Relaxed crystal structures

Sr2CoMoO6 (C2/m), relaxed in r2SCAN+U:
{"group": "C2/m", "cell": {"a": 9.689, "b": 5.58, "c": 5.632, "beta": 125.52}, "sites": [["Sr", "4i", 0.2512, 0, 0.7553], ["Co", "2a", 0, 0, 0], ["Mo", "2d", 0, 0.5, 0.5], ["O", "4i", 0.2602, 0, 0.3149], ["O", "8j", 0.0289, 0.2593, 0.7677]]}

Ca2CoMoO6 (C2/m), relaxed in r2SCAN+U:
{"group": "C2/m", "cell": {"a": 9.515, "b": 5.485, "c": 5.496, "beta": 125.78}, "sites": [["Ca", "4i", 0.2492, 0, 0.7669], ["Co", "2a", 0, 0, 0], ["Mo", "2d", 0, 0.5, 0.5], ["O", "4i", 0.2627, 0, 0.3616], ["O", "8j", 0.0544, 0.2565, 0.7924]]}

Ca2CoMoO6 (P21/c), relaxed in r2SCAN+U:
{"group": "P2_1/n", "cell": {"a": 5.388, "b": 5.58, "c": 7.688, "beta": 90.29}, "sites": [["Ca", "4e", 0.9861, 0.0568, 0.2525], ["Co", "2b", 0.5, 0, 0], ["Mo", "2c", 0, 0.5, 0], ["O", "4e", 0.0934, 0.4694, 0.2398], ["O", "4e", 0.7123, 0.3074, 0.0448], ["O", "4e", 0.1877, 0.2168, 0.9478]]}
